Relaxed surfaces of Ti4GeN3 (P63/mmc)

Miller indices refer to the conventional cell with roughly a = 3.0 Å, c = 22.8 Å. A slab's termination, or an adsorbate's site, needn't be the most stable one. Unless it was free, the lattice is the bulk crystal's, which may come from another functional.

A (10-10) slab (8 Ge, 24 N and 32 Ti atoms), relaxed in r2SCAN with the first 32 atoms held:
64
Lattice="3.0079 0 0 0 22.652 0 0 0 29.4613" pbc="T T F"
Ge 0 16.989 6.149
Ti 1.504 14.917 7.138
Ti 1.504 19.061 7.138
N 0 13.71 7.8
N 0 20.268 7.8
Ge 1.504 16.989 8.706
Ti 1.504 12.592 8.81
Ti 1.504 21.386 8.81
N 0 0.071 9.523
N 0 11.255 9.523
Ti 0 14.914 9.603
Ti 0 19.064 9.603
Ti 1.504 1.245 10.442
Ti 1.504 10.081 10.442
N 1.504 13.768 10.442
N 1.504 20.21 10.442
N 0 2.442 11.31
N 0 8.884 11.31
Ti 0 12.571 11.31
Ge 0 16.989 11.31
Ti 0 21.407 11.31
N 1.504 0 12.178
Ti 1.504 3.584 12.178
Ti 1.504 7.742 12.178
N 1.504 11.326 12.178
Ti 1.504 14.91 12.178
Ti 1.504 19.068 12.178
Ti 0 1.245 13.047
Ge 0 5.663 13.047
Ti 0 10.081 13.047
N 0 13.768 13.047
N 0 20.21 13.047
N 1.504 2.491 13.857
N 1.504 8.835 13.857
Ti 1.504 12.551 13.868
Ti 1.504 21.427 13.868
Ge 1.504 16.989 14.224
N 0 0.018 14.77
Ti 0 3.604 14.785
Ti 0 7.722 14.785
N 0 11.308 14.77
Ti 0 14.816 14.811
Ti 0 19.162 14.811
Ti 1.504 1.299 15.588
Ti 1.504 10.027 15.588
Ge 1.504 5.663 15.653
N 1.504 13.727 15.696
N 1.504 20.251 15.696
Ti 0 12.432 16.392
Ti 0 21.546 16.392
N 0 2.45 16.493
N 0 8.876 16.493
Ti 1.504 3.605 17.347
Ti 1.504 7.721 17.347
N 1.504 0.011 17.368
N 1.504 11.315 17.368
Ti 0 1.3 18.122
Ti 0 10.026 18.122
Ge 0 5.663 18.254
N 1.504 2.397 19.148
N 1.504 8.929 19.148
Ti 0 3.597 19.815
Ti 0 7.729 19.815
Ge 1.504 5.663 20.812

A (10-10) slab with F added as an adsorbate (1 F, 16 Ge, 48 N and 64 Ti atoms), relaxed in r2SCAN with the first 64 atoms held:
129
Lattice="6.0159 0 0 0 22.652 0 0 0 29.4613" pbc="T T F"
Ge 0 16.989 6.149
Ge 3.008 16.989 6.149
Ti 1.504 14.917 7.138
Ti 4.512 14.917 7.138
Ti 1.504 19.061 7.138
Ti 4.512 19.061 7.138
N 0 13.71 7.8
N 3.008 13.71 7.8
N 0 20.268 7.8
N 3.008 20.268 7.8
Ge 1.504 16.989 8.706
Ge 4.512 16.989 8.706
Ti 1.504 12.592 8.81
Ti 4.512 12.592 8.81
Ti 1.504 21.386 8.81
Ti 4.512 21.386 8.81
N 0 0.071 9.523
N 3.008 0.071 9.523
N 0 11.255 9.523
N 3.008 11.255 9.523
Ti 0 14.914 9.603
Ti 3.008 14.914 9.603
Ti 0 19.064 9.603
Ti 3.008 19.064 9.603
Ti 1.504 1.245 10.442
Ti 4.512 1.245 10.442
Ti 1.504 10.081 10.442
Ti 4.512 10.081 10.442
N 1.504 13.768 10.442
N 4.512 13.768 10.442
N 1.504 20.21 10.442
N 4.512 20.21 10.442
N 0 2.442 11.31
N 3.008 2.442 11.31
N 0 8.884 11.31
N 3.008 8.884 11.31
Ti 0 12.571 11.31
Ti 3.008 12.571 11.31
Ge 0 16.989 11.31
Ge 3.008 16.989 11.31
Ti 0 21.407 11.31
Ti 3.008 21.407 11.31
N 1.504 0 12.178
N 4.512 0 12.178
Ti 1.504 3.584 12.178
Ti 4.512 3.584 12.178
Ti 1.504 7.742 12.178
Ti 4.512 7.742 12.178
N 1.504 11.326 12.178
N 4.512 11.326 12.178
Ti 1.504 14.91 12.178
Ti 4.512 14.91 12.178
Ti 1.504 19.068 12.178
Ti 4.512 19.068 12.178
Ti 0 1.245 13.047
Ti 3.008 1.245 13.047
Ge 0 5.663 13.047
Ge 3.008 5.663 13.047
Ti 0 10.081 13.047
Ti 3.008 10.081 13.047
N 0 13.768 13.047
N 3.008 13.768 13.047
N 0 20.21 13.047
N 3.008 20.21 13.047
N 1.503 2.495 13.858
N 4.513 2.495 13.858
N 1.503 8.834 13.858
N 4.513 8.834 13.858
Ti 1.505 12.551 13.87
Ti 4.511 12.551 13.87
Ti 1.503 21.427 13.867
Ti 4.513 21.427 13.867
Ge 1.503 16.989 14.229
Ge 4.513 16.989 14.229
N 0 0.021 14.774
N 3.008 0.017 14.774
Ti 0 3.607 14.794
Ti 3.008 3.603 14.789
Ti 0 7.717 14.786
Ti 3.008 7.721 14.783
N 0 11.308 14.771
N 3.008 11.308 14.772
Ti 0 14.817 14.811
Ti 3.008 14.817 14.812
Ti 0 19.16 14.81
Ti 3.008 19.16 14.809
Ti 1.505 1.306 15.598
Ti 4.511 1.306 15.598
Ti 1.506 10.024 15.589
Ti 4.51 10.024 15.589
Ge 1.504 5.662 15.669
Ge 4.512 5.662 15.669
N 1.504 13.726 15.695
N 4.512 13.726 15.695
N 1.505 20.251 15.692
N 4.511 20.251 15.692
Ti 0 12.432 16.391
Ti 3.008 12.428 16.397
Ti 0 21.545 16.389
Ti 3.008 21.543 16.392
N 0 2.457 16.507
N 3.008 2.462 16.498
N 0 8.876 16.487
N 3.008 8.866 16.497
N 1.505 0.01 17.359
N 4.511 0.01 17.359
Ti 1.504 3.61 17.366
Ti 4.512 3.61 17.366
Ti 1.496 7.715 17.352
Ti 4.52 7.715 17.352
N 1.504 11.316 17.366
N 4.512 11.316 17.366
Ti 0 1.293 18.119
Ti 3.008 1.304 18.119
Ti 0 10.035 18.111
Ti 3.008 10.014 18.13
Ge 3.008 5.653 18.21
Ge 0 5.617 18.407
N 1.513 2.398 19.126
N 4.503 2.398 19.126
N 1.518 8.93 19.149
N 4.498 8.93 19.149
Ti 3.008 3.653 19.776
Ti 3.008 7.665 19.785
Ti 0 7.801 19.829
Ti 0 3.291 20.147
Ge 1.322 5.651 20.83
Ge 4.693 5.651 20.83
F 0 2.372 21.689

A (10-10) slab with F added as an adsorbate (1 F, 16 Ge, 48 N and 64 Ti atoms), relaxed in r2SCAN with the first 64 atoms held:
129
Lattice="6.0159 0 0 0 22.652 0 0 0 29.4613" pbc="T T F"
Ge 0 16.989 6.149
Ge 3.008 16.989 6.149
Ti 1.504 14.917 7.138
Ti 4.512 14.917 7.138
Ti 1.504 19.061 7.138
Ti 4.512 19.061 7.138
N 0 13.71 7.8
N 3.008 13.71 7.8
N 0 20.268 7.8
N 3.008 20.268 7.8
Ge 1.504 16.989 8.706
Ge 4.512 16.989 8.706
Ti 1.504 12.592 8.81
Ti 4.512 12.592 8.81
Ti 1.504 21.386 8.81
Ti 4.512 21.386 8.81
N 0 0.071 9.523
N 3.008 0.071 9.523
N 0 11.255 9.523
N 3.008 11.255 9.523
Ti 0 14.914 9.603
Ti 3.008 14.914 9.603
Ti 0 19.064 9.603
Ti 3.008 19.064 9.603
Ti 1.504 1.245 10.442
Ti 4.512 1.245 10.442
Ti 1.504 10.081 10.442
Ti 4.512 10.081 10.442
N 1.504 13.768 10.442
N 4.512 13.768 10.442
N 1.504 20.21 10.442
N 4.512 20.21 10.442
N 0 2.442 11.31
N 3.008 2.442 11.31
N 0 8.884 11.31
N 3.008 8.884 11.31
Ti 0 12.571 11.31
Ti 3.008 12.571 11.31
Ge 0 16.989 11.31
Ge 3.008 16.989 11.31
Ti 0 21.407 11.31
Ti 3.008 21.407 11.31
N 1.504 0 12.178
N 4.512 0 12.178
Ti 1.504 3.584 12.178
Ti 4.512 3.584 12.178
Ti 1.504 7.742 12.178
Ti 4.512 7.742 12.178
N 1.504 11.326 12.178
N 4.512 11.326 12.178
Ti 1.504 14.91 12.178
Ti 4.512 14.91 12.178
Ti 1.504 19.068 12.178
Ti 4.512 19.068 12.178
Ti 0 1.245 13.047
Ti 3.008 1.245 13.047
Ge 0 5.663 13.047
Ge 3.008 5.663 13.047
Ti 0 10.081 13.047
Ti 3.008 10.081 13.047
N 0 13.768 13.047
N 3.008 13.768 13.047
N 0 20.21 13.047
N 3.008 20.21 13.047
N 1.504 2.49 13.857
N 4.512 2.49 13.857
N 1.504 8.836 13.86
N 4.512 8.836 13.86
Ti 1.502 12.553 13.867
Ti 4.514 12.553 13.867
Ti 1.504 21.427 13.87
Ti 4.512 21.427 13.87
Ge 1.504 16.991 14.222
Ge 4.513 16.991 14.222
N 0 0.016 14.771
N 3.008 0.015 14.771
Ti 0 3.604 14.783
Ti 3.008 3.604 14.783
Ti 0 7.718 14.769
Ti 3.008 7.725 14.793
N 0 11.309 14.771
N 3.008 11.307 14.776
Ti 0 14.821 14.811
Ti 3.008 14.819 14.806
Ti 0 19.161 14.811
Ti 3.008 19.161 14.811
Ti 1.504 1.297 15.589
Ti 4.512 1.297 15.589
Ti 1.486 10.018 15.605
Ti 4.53 10.018 15.605
Ge 1.503 5.667 15.655
Ge 4.513 5.667 15.655
N 1.504 13.731 15.687
N 4.512 13.731 15.687
N 1.504 20.25 15.695
N 4.512 20.25 15.695
Ti 0 12.434 16.394
Ti 3.008 12.428 16.387
Ti 0 21.545 16.395
Ti 3.008 21.545 16.394
N 0.001 2.45 16.491
N 3.008 2.449 16.491
N 0 8.903 16.528
N 3.008 8.884 16.5
Ti 1.505 3.605 17.343
Ti 4.512 3.605 17.343
Ti 1.486 7.74 17.336
Ti 4.53 7.74 17.336
N 1.518 11.316 17.332
N 4.498 11.316 17.332
N 1.504 0.009 17.368
N 4.513 0.009 17.368
Ti 0.001 1.3 18.121
Ti 3.009 1.3 18.121
Ti 3.008 10.035 18.129
Ge 3.008 5.672 18.246
Ge 0 5.667 18.256
Ti 0 10.222 18.347
N 1.505 2.398 19.146
N 4.512 2.398 19.146
N 1.518 8.908 19.134
N 4.499 8.908 19.134
Ti 0.001 3.597 19.811
Ti 3.009 3.602 19.806
Ti 0 7.739 19.802
Ti 3.009 7.721 19.815
F 0.002 11.315 19.805
Ge 1.503 5.667 20.811
Ge 4.515 5.666 20.811

A (10-10) slab (16 Ge, 48 N and 64 Ti atoms), relaxed in r2SCAN with the first 64 atoms held:
128
Lattice="6.0159 0 0 0 22.652 0 0 0 29.4613" pbc="T T F"
Ge 0 16.989 6.149
Ge 3.008 16.989 6.149
Ti 1.504 14.917 7.138
Ti 4.512 14.917 7.138
Ti 1.504 19.061 7.138
Ti 4.512 19.061 7.138
N 0 13.71 7.8
N 3.008 13.71 7.8
N 0 20.268 7.8
N 3.008 20.268 7.8
Ge 1.504 16.989 8.706
Ge 4.512 16.989 8.706
Ti 1.504 12.592 8.81
Ti 4.512 12.592 8.81
Ti 1.504 21.386 8.81
Ti 4.512 21.386 8.81
N 0 0.071 9.523
N 3.008 0.071 9.523
N 0 11.255 9.523
N 3.008 11.255 9.523
Ti 0 14.914 9.603
Ti 3.008 14.914 9.603
Ti 0 19.064 9.603
Ti 3.008 19.064 9.603
Ti 1.504 1.245 10.442
Ti 4.512 1.245 10.442
Ti 1.504 10.081 10.442
Ti 4.512 10.081 10.442
N 1.504 13.768 10.442
N 4.512 13.768 10.442
N 1.504 20.21 10.442
N 4.512 20.21 10.442
N 0 2.442 11.31
N 3.008 2.442 11.31
N 0 8.884 11.31
N 3.008 8.884 11.31
Ti 0 12.571 11.31
Ti 3.008 12.571 11.31
Ge 0 16.989 11.31
Ge 3.008 16.989 11.31
Ti 0 21.407 11.31
Ti 3.008 21.407 11.31
N 1.504 0 12.178
N 4.512 0 12.178
Ti 1.504 3.584 12.178
Ti 4.512 3.584 12.178
Ti 1.504 7.742 12.178
Ti 4.512 7.742 12.178
N 1.504 11.326 12.178
N 4.512 11.326 12.178
Ti 1.504 14.91 12.178
Ti 4.512 14.91 12.178
Ti 1.504 19.068 12.178
Ti 4.512 19.068 12.178
Ti 0 1.245 13.047
Ti 3.008 1.245 13.047
Ge 0 5.663 13.047
Ge 3.008 5.663 13.047
Ti 0 10.081 13.047
Ti 3.008 10.081 13.047
N 0 13.768 13.047
N 3.008 13.768 13.047
N 0 20.21 13.047
N 3.008 20.21 13.047
N 1.504 2.491 13.858
N 4.512 2.491 13.858
N 1.504 8.835 13.857
N 4.512 8.835 13.857
Ti 1.504 12.551 13.87
Ti 4.512 12.551 13.87
Ti 1.504 21.427 13.87
Ti 4.512 21.427 13.87
Ge 1.504 16.989 14.229
Ge 4.512 16.989 14.229
N 0 0.017 14.772
N 3.008 0.017 14.772
Ti 0 3.604 14.786
Ti 3.008 3.604 14.787
Ti 0 7.722 14.786
Ti 3.008 7.722 14.786
N 0 11.309 14.772
N 3.008 11.309 14.772
Ti 0 14.816 14.812
Ti 3.008 14.816 14.812
Ti 0 19.162 14.812
Ti 3.008 19.162 14.811
Ti 1.504 1.298 15.59
Ti 4.512 1.298 15.59
Ti 1.504 10.028 15.59
Ti 4.512 10.028 15.59
Ge 1.504 5.663 15.655
Ge 4.511 5.663 15.655
N 1.504 13.727 15.696
N 4.512 13.727 15.696
N 1.504 20.25 15.696
N 4.512 20.25 15.696
Ti 0 12.432 16.394
Ti 3.008 12.432 16.394
Ti 0 21.546 16.394
Ti 3.008 21.546 16.394
N 0 2.45 16.494
N 3.008 2.45 16.494
N 0 8.875 16.494
N 3.008 8.876 16.494
Ti 1.504 7.721 17.35
Ti 4.512 7.721 17.35
N 1.503 0.009 17.37
N 4.512 0.009 17.37
Ti 1.504 3.605 17.35
Ti 4.512 3.605 17.35
N 1.504 11.316 17.37
N 4.512 11.316 17.37
Ti 0 1.301 18.123
Ti 3.008 1.299 18.122
Ti 0 10.024 18.123
Ti 3.008 10.026 18.122
Ge 0 5.663 18.262
Ge 3.008 5.662 18.266
N 1.503 2.396 19.152
N 4.513 2.396 19.152
N 1.503 8.929 19.151
N 4.513 8.929 19.151
Ti 0 3.596 19.82
Ti 3.008 3.591 19.82
Ti 0 7.729 19.819
Ti 3.008 7.733 19.82
Ge 1.507 5.662 20.818
Ge 4.509 5.662 20.818
